Relaxed crystal structures

Ho3NSe3 (C2/c), relaxed in r2SCAN:
{"group": "C2/c", "cell": {"a": 11.508, "b": 10.088, "c": 12.496, "beta": 112.93}, "sites": [["Ho", "8f", 0.0747, 0.1378, 0.1229], ["Ho", "8f", 0.1809, 0.1591, 0.8828], ["Ho", "8f", 0.1807, 0.428, 0.3871], ["N", "8f", 0.2426, 0.1328, 0.076], ["Se", "8f", 0.0722, 0.1451, 0.627], ["Se", "8f", 0.0802, 0.414, 0.1409], ["Se", "8f", 0.1739, 0.1327, 0.3721]]}

Hf3N4 (Pnma), relaxed in r2SCAN:
{"group": "Pnma", "cell": {"a": 9.796, "b": 3.235, "c": 10.687}, "sites": [["Hf", "4c", 0.7729, 0.25, 0.646], ["Hf", "4c", 0.4304, 0.25, 0.125], ["Hf", "4c", 0.3939, 0.25, 0.5933], ["N", "4c", 0.2389, 0.25, 0.2152], ["N", "4c", 0.1414, 0.25, 0.4824], ["N", "4c", 0.4912, 0.25, 0.7754], ["N", "4c", 0.6034, 0.25, 0.5295]]}

Sn3N4 (Fd-3m), relaxed in r2SCAN:
{"group": "Fd-3m", "origin": 2, "cell": {"a": 9.037}, "sites": [["Sn", "8a", 0.125, 0.125, 0.125], ["Sn", "16d", 0.5, 0.5, 0.5], ["N", "32e", 0.259, 0.259, 0.259]]}

Zr2SnN4 (Fd-3m), relaxed in r2SCAN:
{"group": "Fd-3m", "origin": 2, "cell": {"a": 9.123}, "sites": [["Sn", "8a", 0.125, 0.125, 0.125], ["Zr", "16d", 0.5, 0.5, 0.5], ["N", "32e", 0.2581, 0.2581, 0.2581]]}

La3NSe3 (Pnma), relaxed in r2SCAN:
{"group": "Pnma", "cell": {"a": 12.969, "b": 4.252, "c": 13.665}, "sites": [["La", "4c", 0.08, 0.25, 0.1302], ["La", "4c", 0.2154, 0.25, 0.3664], ["La", "4c", 0.964, 0.75, 0.3456], ["N", "4c", 0.0494, 0.25, 0.2963], ["Se", "4c", 0.2289, 0.75, 0.1968], ["Se", "4c", 0.9148, 0.75, 0.108], ["Se", "4c", 0.134, 0.75, 0.5005]]}

La3NS3 (Pnma), relaxed in r2SCAN:
{"group": "Pnma", "cell": {"a": 12.306, "b": 4.166, "c": 13.269}, "sites": [["La", "4c", 0.0917, 0.25, 0.1258], ["La", "4c", 0.2263, 0.25, 0.3693], ["La", "4c", 0.9639, 0.75, 0.3477], ["N", "4c", 0.0527, 0.25, 0.2978], ["S", "4c", 0.2321, 0.75, 0.2033], ["S", "4c", 0.9254, 0.75, 0.1075], ["S", "4c", 0.1425, 0.75, 0.5005]]}
